Relaxed structures from a DFT study of Al(CH3CH(CH2)CH3)(Me-amd) adsorbed on Al-terminated θ-CuAl2(001)

They can include metastable forms and reference structures, such as a clean host or a free molecule. Learned potentials proposed many of the starting structures, and made any amorphous part.

A slab (Al81C8Cu30H18N2), relaxed in rev-vdW-DF2 with the first 60 atoms held:
139
Lattice="13.5152 0 0 0 13.5152 0 0 0 27.5" pbc="T T F"
Al 2.275 0.068 6
Al 5.474 0.428 6
Al 13.447 2.275 6
Al 3.131 2.635 6
Al 7.681 2.771 6
Al 10.88 3.131 6
Al 5.338 4.978 6
Al 8.537 5.338 6
Al 13.087 5.474 6
Al 2.771 5.834 6
Al 10.744 7.681 6
Al 0.428 8.041 6
Al 4.978 8.177 6
Al 8.177 8.537 6
Al 2.635 10.384 6
Al 5.834 10.744 6
Al 10.384 10.88 6
Al 0.068 11.24 6
Al 8.041 13.087 6
Al 11.24 13.447 6
Cu 0 0 7.218
Cu 9.461 1.352 7.218
Cu 5.406 2.703 7.218
Cu 1.352 4.055 7.218
Cu 10.812 5.406 7.218
Cu 6.758 6.758 7.218
Cu 2.703 8.109 7.218
Cu 12.164 9.461 7.218
Cu 8.109 10.812 7.218
Cu 4.055 12.164 7.218
Al 3.987 0.924 8.435
Al 7.186 1.284 8.435
Al 11.736 1.419 8.435
Al 1.419 1.779 8.435
Al 9.393 3.627 8.435
Al 12.591 3.987 8.435
Al 3.627 4.122 8.435
Al 6.826 4.482 8.435
Al 1.284 6.33 8.435
Al 4.482 6.69 8.435
Al 9.033 6.826 8.435
Al 12.232 7.186 8.435
Al 6.69 9.033 8.435
Al 9.889 9.393 8.435
Al 0.924 9.529 8.435
Al 4.122 9.889 8.435
Al 12.096 11.736 8.435
Al 1.779 12.096 8.435
Al 6.33 12.232 8.435
Al 9.529 12.591 8.435
Cu 0 0 9.653
Cu 9.461 1.352 9.653
Cu 5.406 2.703 9.653
Cu 1.352 4.055 9.653
Cu 10.812 5.406 9.653
Cu 6.758 6.758 9.653
Cu 2.703 8.109 9.653
Cu 12.164 9.461 9.653
Cu 8.109 10.812 9.653
Cu 4.055 12.164 9.653
Al 0.411 7.983 10.74
Al 2.276 0.069 10.805
Al 5.479 0.414 10.818
Al 13.418 2.292 10.805
Al 3.127 2.599 10.812
Al 7.683 2.785 10.817
Al 10.887 3.131 10.809
Al 5.35 4.964 10.819
Al 8.542 5.318 10.818
Al 13.095 5.458 10.812
Al 2.83 5.793 10.772
Al 10.743 7.704 10.838
Al 5.026 8.189 10.797
Al 8.204 8.535 10.792
Al 2.594 10.403 10.836
Al 5.827 10.735 10.808
Al 10.403 10.901 10.818
Al 8.024 13.096 10.816
Al 11.223 13.43 10.789
Al 0.053 11.241 10.923
Cu 13.499 0.054 12.074
Cu 9.437 1.358 12.108
Cu 5.402 2.688 12.128
Cu 1.355 4.031 12.118
Cu 10.819 5.416 12.134
Cu 6.792 6.736 12.114
Cu 2.82 8.043 12.067
Cu 8.091 10.839 12.101
Cu 12.188 9.495 12.243
Cu 4.003 12.134 12.154
Al 12.383 7.097 13.026
Al 1.077 9.325 12.989
Al 4.278 9.827 13.037
Al 3.943 0.914 13.098
Al 7.162 1.227 13.091
Al 11.705 1.457 13.078
Al 1.46 1.761 13.084
Al 9.375 3.631 13.106
Al 12.576 3.925 13.101
Al 3.635 4.146 13.091
Al 6.885 4.448 13.095
Al 1.359 6.298 13.051
Al 4.537 6.605 13.092
Al 9.067 6.919 13.062
Al 6.759 9.006 13.125
Al 9.823 9.427 13.113
Al 1.701 12.152 13.119
Al 6.311 12.269 13.094
Al 9.591 12.575 13.062
Al 12.105 11.912 13.215
Al 12.478 9.582 14.815
N 0.938 9.746 14.854
C 0.883 11.279 14.895
N 12.899 11.517 14.963
H 10.833 7.012 15.468
H 1.668 7.956 15.659
C 1.762 9.036 15.845
H 2.832 9.293 15.752
H 2.727 11.65 15.959
H 11.28 12.375 15.983
H 12.74 13.39 15.995
C 1.655 11.873 16.064
C 12.377 12.348 16.063
H 1.557 12.969 16.062
H 13.212 6.701 16.167
C 11.47 8.872 16.371
H 10.524 9.45 16.375
C 11.15 7.37 16.471
H 12.158 5.484 16.92
C 12.383 6.562 16.88
H 1.436 9.232 16.878
H 1.324 11.503 17.05
H 9.076 7.633 17.096
H 12.635 11.946 17.055
H 12.008 9.194 17.287
C 9.983 7.103 17.426
H 9.747 6.027 17.48
H 12.736 6.872 17.878
H 10.226 7.45 18.444

A slab (Al81C8Cu30H18N2), relaxed in rev-vdW-DF2 with the first 60 atoms held:
139
Lattice="13.5152 0 0 0 13.5152 0 0 0 27.5" pbc="T T F"
Al 2.275 0.068 6
Al 5.474 0.428 6
Al 13.447 2.275 6
Al 3.131 2.635 6
Al 7.681 2.771 6
Al 10.88 3.131 6
Al 5.338 4.978 6
Al 8.537 5.338 6
Al 13.087 5.474 6
Al 2.771 5.834 6
Al 10.744 7.681 6
Al 0.428 8.041 6
Al 4.978 8.177 6
Al 8.177 8.537 6
Al 2.635 10.384 6
Al 5.834 10.744 6
Al 10.384 10.88 6
Al 0.068 11.24 6
Al 8.041 13.087 6
Al 11.24 13.447 6
Cu 0 0 7.218
Cu 9.461 1.352 7.218
Cu 5.406 2.703 7.218
Cu 1.352 4.055 7.218
Cu 10.812 5.406 7.218
Cu 6.758 6.758 7.218
Cu 2.703 8.109 7.218
Cu 12.164 9.461 7.218
Cu 8.109 10.812 7.218
Cu 4.055 12.164 7.218
Al 3.987 0.924 8.435
Al 7.186 1.284 8.435
Al 11.736 1.419 8.435
Al 1.419 1.779 8.435
Al 9.393 3.627 8.435
Al 12.591 3.987 8.435
Al 3.627 4.122 8.435
Al 6.826 4.482 8.435
Al 1.284 6.33 8.435
Al 4.482 6.69 8.435
Al 9.033 6.826 8.435
Al 12.232 7.186 8.435
Al 6.69 9.033 8.435
Al 9.889 9.393 8.435
Al 0.924 9.529 8.435
Al 4.122 9.889 8.435
Al 12.096 11.736 8.435
Al 1.779 12.096 8.435
Al 6.33 12.232 8.435
Al 9.529 12.591 8.435
Cu 0 0 9.653
Cu 9.461 1.352 9.653
Cu 5.406 2.703 9.653
Cu 1.352 4.055 9.653
Cu 10.812 5.406 9.653
Cu 6.758 6.758 9.653
Cu 2.703 8.109 9.653
Cu 12.164 9.461 9.653
Cu 8.109 10.812 9.653
Cu 4.055 12.164 9.653
Al 10.687 7.699 10.741
Al 2.283 0.085 10.816
Al 5.488 0.426 10.817
Al 13.438 2.282 10.808
Al 3.117 2.63 10.818
Al 7.667 2.759 10.819
Al 10.892 3.083 10.798
Al 5.302 4.982 10.812
Al 8.497 5.279 10.773
Al 13.106 5.515 10.836
Al 2.772 5.833 10.805
Al 4.995 8.206 10.805
Al 8.162 8.53 10.812
Al 2.618 10.401 10.789
Al 5.834 10.738 10.81
Al 10.407 10.881 10.838
Al 0.089 11.222 10.818
Al 8.022 13.083 10.819
Al 11.238 13.42 10.792
Al 0.429 8.056 10.923
Cu 0.027 0.018 12.101
Cu 9.44 1.317 12.114
Cu 5.392 2.707 12.128
Cu 10.746 5.29 12.067
Cu 6.735 6.754 12.118
Cu 2.757 8.125 12.074
Cu 8.119 10.805 12.135
Cu 4.061 12.188 12.108
Cu 1.322 4.106 12.153
Cu 12.2 9.437 12.242
Al 12.53 3.833 13.037
Al 9.002 6.754 13.05
Al 12.027 7.035 12.989
Al 9.802 9.245 13.03
Al 3.929 0.947 13.091
Al 7.152 1.225 13.096
Al 11.71 1.352 13.125
Al 1.456 1.799 13.094
Al 9.309 3.572 13.092
Al 3.617 4.166 13.098
Al 6.849 4.473 13.091
Al 1.339 6.407 13.12
Al 4.464 6.649 13.084
Al 6.628 9.048 13.101
Al 4.159 9.919 13.077
Al 12.131 11.801 13.113
Al 1.763 12.033 13.062
Al 6.334 12.25 13.106
Al 9.622 12.557 13.063
Al 1.101 9.519 13.214
Al 12.289 9.151 14.817
C 0.468 7.227 14.896
N 12.449 7.176 14.854
N 0.709 8.725 14.962
H 9.735 10.833 15.511
H 10.657 6.453 15.661
H 11.989 5.282 15.752
C 11.737 6.354 15.845
H 0.831 5.383 15.962
H 2.586 8.879 15.987
H 1.575 10.342 15.977
C 1.058 6.455 16.066
H 2.154 6.549 16.066
C 1.546 9.245 16.058
H 9.403 8.442 16.152
C 11.596 10.158 16.382
H 12.181 11.099 16.384
C 10.099 10.487 16.503
H 11.936 6.678 16.878
C 9.283 9.252 16.889
H 8.209 9.486 16.95
H 0.687 6.788 17.051
H 1.147 8.988 17.052
H 10.387 12.542 17.18
H 11.926 9.612 17.291
C 9.851 11.632 17.49
H 8.779 11.876 17.561
H 9.603 8.869 17.872
H 10.204 11.358 18.498

A slab (Al81C8Cu30H18N2), relaxed in rev-vdW-DF2 with the first 60 atoms held:
139
Lattice="13.5152 0 0 0 13.5152 0 0 0 27.5" pbc="T T F"
Al 2.275 0.068 6
Al 5.474 0.428 6
Al 13.447 2.275 6
Al 3.131 2.635 6
Al 7.681 2.771 6
Al 10.88 3.131 6
Al 5.338 4.978 6
Al 8.537 5.338 6
Al 13.087 5.474 6
Al 2.771 5.834 6
Al 10.744 7.681 6
Al 0.428 8.041 6
Al 4.978 8.177 6
Al 8.177 8.537 6
Al 2.635 10.384 6
Al 5.834 10.744 6
Al 10.384 10.88 6
Al 0.068 11.24 6
Al 8.041 13.087 6
Al 11.24 13.447 6
Cu 0 0 7.218
Cu 9.461 1.352 7.218
Cu 5.406 2.703 7.218
Cu 1.352 4.055 7.218
Cu 10.812 5.406 7.218
Cu 6.758 6.758 7.218
Cu 2.703 8.109 7.218
Cu 12.164 9.461 7.218
Cu 8.109 10.812 7.218
Cu 4.055 12.164 7.218
Al 3.987 0.924 8.435
Al 7.186 1.284 8.435
Al 11.736 1.419 8.435
Al 1.419 1.779 8.435
Al 9.393 3.627 8.435
Al 12.591 3.987 8.435
Al 3.627 4.122 8.435
Al 6.826 4.482 8.435
Al 1.284 6.33 8.435
Al 4.482 6.69 8.435
Al 9.033 6.826 8.435
Al 12.232 7.186 8.435
Al 6.69 9.033 8.435
Al 9.889 9.393 8.435
Al 0.924 9.529 8.435
Al 4.122 9.889 8.435
Al 12.096 11.736 8.435
Al 1.779 12.096 8.435
Al 6.33 12.232 8.435
Al 9.529 12.591 8.435
Cu 0 0 9.653
Cu 9.461 1.352 9.653
Cu 5.406 2.703 9.653
Cu 1.352 4.055 9.653
Cu 10.812 5.406 9.653
Cu 6.758 6.758 9.653
Cu 2.703 8.109 9.653
Cu 12.164 9.461 9.653
Cu 8.109 10.812 9.653
Cu 4.055 12.164 9.653
Al 5.281 4.996 10.74
Al 2.262 0.056 10.818
Al 5.486 0.383 10.799
Al 13.411 2.278 10.811
Al 3.092 2.577 10.774
Al 7.699 2.811 10.837
Al 10.88 3.129 10.805
Al 13.105 5.503 10.803
Al 2.757 5.827 10.814
Al 10.73 7.697 10.786
Al 0.428 8.034 10.807
Al 4.999 8.178 10.837
Al 8.203 8.519 10.81
Al 2.62 10.379 10.822
Al 5.829 10.716 10.791
Al 10.393 10.899 10.815
Al 0.085 11.238 10.815
Al 8.032 13.094 10.809
Al 11.226 13.442 10.818
Al 8.538 5.348 10.922
Cu 13.501 0.004 12.128
Cu 5.342 2.593 12.07
Cu 1.33 4.05 12.117
Cu 10.867 5.419 12.073
Cu 2.711 8.102 12.136
Cu 12.171 9.485 12.107
Cu 8.135 10.826 12.102
Cu 4.036 12.129 12.116
Cu 9.432 1.4 12.153
Cu 6.798 6.737 12.241
Al 7.126 1.135 13.04
Al 6.621 4.344 12.988
Al 4.396 6.548 13.037
Al 3.905 0.871 13.092
Al 11.726 1.46 13.098
Al 1.444 1.769 13.089
Al 9.454 3.699 13.124
Al 12.574 3.944 13.081
Al 3.597 4.055 13.053
Al 1.221 6.343 13.099
Al 12.271 7.215 13.07
Al 6.718 9.095 13.102
Al 9.875 9.328 13.057
Al 0.927 9.551 13.101
Al 4.213 9.852 13.07
Al 12.037 11.759 13.089
Al 1.747 12.039 13.094
Al 6.307 12.169 13.12
Al 9.562 12.607 13.097
Al 9.213 6.816 13.205
N 7.057 4.496 14.845
Al 6.924 6.477 14.818
C 8.586 4.518 14.899
N 8.851 6.015 14.976
H 5.241 3.879 15.683
H 6.509 2.635 15.761
H 10.821 6.077 15.81
C 6.317 3.718 15.851
H 9.877 7.577 15.935
H 5.144 7.977 15.94
H 8.063 9.088 15.931
H 8.885 2.67 15.972
C 9.809 6.481 15.994
C 9.147 3.733 16.075
H 10.245 3.791 16.083
C 5.934 7.307 16.329
H 6.639 10.024 16.428
H 5.396 6.472 16.82
C 7.412 9.324 16.791
H 6.549 4.036 16.88
H 9.502 6.212 17.017
H 8.78 4.082 17.057
C 6.761 8.072 17.382
H 8.024 9.854 17.538
H 7.568 7.408 17.751
H 5.072 9.114 18.271
C 5.893 8.451 18.588
H 5.444 7.56 19.052
H 6.478 8.98 19.357

A slab (Al81C8Cu30H18N2), relaxed in rev-vdW-DF2 with the first 60 atoms held:
139
Lattice="13.5152 0 0 0 13.5152 0 0 0 27.5" pbc="T T F"
Al 2.275 0.068 6
Al 5.474 0.428 6
Al 13.447 2.275 6
Al 3.131 2.635 6
Al 7.681 2.771 6
Al 10.88 3.131 6
Al 5.338 4.978 6
Al 8.537 5.338 6
Al 13.087 5.474 6
Al 2.771 5.834 6
Al 10.744 7.681 6
Al 0.428 8.041 6
Al 4.978 8.177 6
Al 8.177 8.537 6
Al 2.635 10.384 6
Al 5.834 10.744 6
Al 10.384 10.88 6
Al 0.068 11.24 6
Al 8.041 13.087 6
Al 11.24 13.447 6
Cu 0 0 7.218
Cu 9.461 1.352 7.218
Cu 5.406 2.703 7.218
Cu 1.352 4.055 7.218
Cu 10.812 5.406 7.218
Cu 6.758 6.758 7.218
Cu 2.703 8.109 7.218
Cu 12.164 9.461 7.218
Cu 8.109 10.812 7.218
Cu 4.055 12.164 7.218
Al 3.987 0.924 8.435
Al 7.186 1.284 8.435
Al 11.736 1.419 8.435
Al 1.419 1.779 8.435
Al 9.393 3.627 8.435
Al 12.591 3.987 8.435
Al 3.627 4.122 8.435
Al 6.826 4.482 8.435
Al 1.284 6.33 8.435
Al 4.482 6.69 8.435
Al 9.033 6.826 8.435
Al 12.232 7.186 8.435
Al 6.69 9.033 8.435
Al 9.889 9.393 8.435
Al 0.924 9.529 8.435
Al 4.122 9.889 8.435
Al 12.096 11.736 8.435
Al 1.779 12.096 8.435
Al 6.33 12.232 8.435
Al 9.529 12.591 8.435
Cu 0 0 9.653
Cu 9.461 1.352 9.653
Cu 5.406 2.703 9.653
Cu 1.352 4.055 9.653
Cu 10.812 5.406 9.653
Cu 6.758 6.758 9.653
Cu 2.703 8.109 9.653
Cu 12.164 9.461 9.653
Cu 8.109 10.812 9.653
Cu 4.055 12.164 9.653
Al 11.222 13.39 10.745
Al 2.321 0.078 10.798
Al 5.504 0.425 10.792
Al 13.407 2.294 10.834
Al 3.123 2.624 10.809
Al 7.701 2.792 10.815
Al 5.319 4.986 10.815
Al 8.519 5.322 10.789
Al 13.087 5.473 10.804
Al 2.775 5.819 10.819
Al 10.714 7.699 10.803
Al 0.423 8.004 10.812
Al 4.979 8.191 10.816
Al 8.182 8.536 10.809
Al 2.647 10.371 10.819
Al 5.838 10.725 10.821
Al 10.39 10.866 10.815
Al 0.125 11.2 10.775
Al 8.044 13.11 10.837
Al 10.868 3.133 10.928
Cu 5.39 2.726 12.101
Cu 10.792 5.462 12.072
Cu 6.732 6.762 12.107
Cu 2.696 8.092 12.128
Cu 12.168 9.439 12.117
Cu 8.113 10.818 12.136
Cu 4.093 12.143 12.116
Cu 0.11 13.447 12.069
Cu 9.491 1.385 12.239
Cu 1.299 4.023 12.156
Al 11.888 1.233 12.981
Al 1.569 1.715 13.037
Al 9.66 12.502 13.046
Al 4.051 0.899 13.122
Al 7.138 1.332 13.118
Al 12.515 4.067 13.135
Al 3.609 4.154 13.097
Al 6.883 4.465 13.061
Al 1.237 6.319 13.097
Al 4.457 6.63 13.09
Al 9 6.865 13.075
Al 12.268 7.169 13.083
Al 6.664 9.034 13.102
Al 9.875 9.331 13.101
Al 0.935 9.557 13.089
Al 4.175 9.854 13.097
Al 12.153 11.708 13.05
Al 1.836 12.017 13.094
Al 6.374 12.337 13.057
Al 9.397 3.804 13.213
Al 9.764 1.484 14.824
N 11.747 1.657 14.839
C 11.689 3.187 14.901
N 10.187 3.421 14.966
H 0.114 1.158 15.741
H 12.427 13.368 15.656
C 12.553 0.931 15.835
H 6.929 2.191 15.935
H 7.244 13.234 15.859
H 0.011 3.537 15.983
H 8.57 4.301 15.971
H 10.034 5.309 15.969
C 12.454 3.765 16.083
C 9.667 4.271 16.052
H 12.361 4.861 16.093
C 9.133 0.554 16.465
H 9.697 13.117 16.496
C 7.647 0.278 16.727
C 6.849 1.576 16.85
H 12.234 1.143 16.867
H 5.779 1.38 17.021
H 12.114 3.385 17.061
H 9.922 3.883 17.05
H 9.54 1.163 17.302
H 7.222 2.183 17.692
H 7.983 11.96 17.867
C 7.448 12.917 17.969
H 6.382 12.695 18.136
H 7.833 13.424 18.869
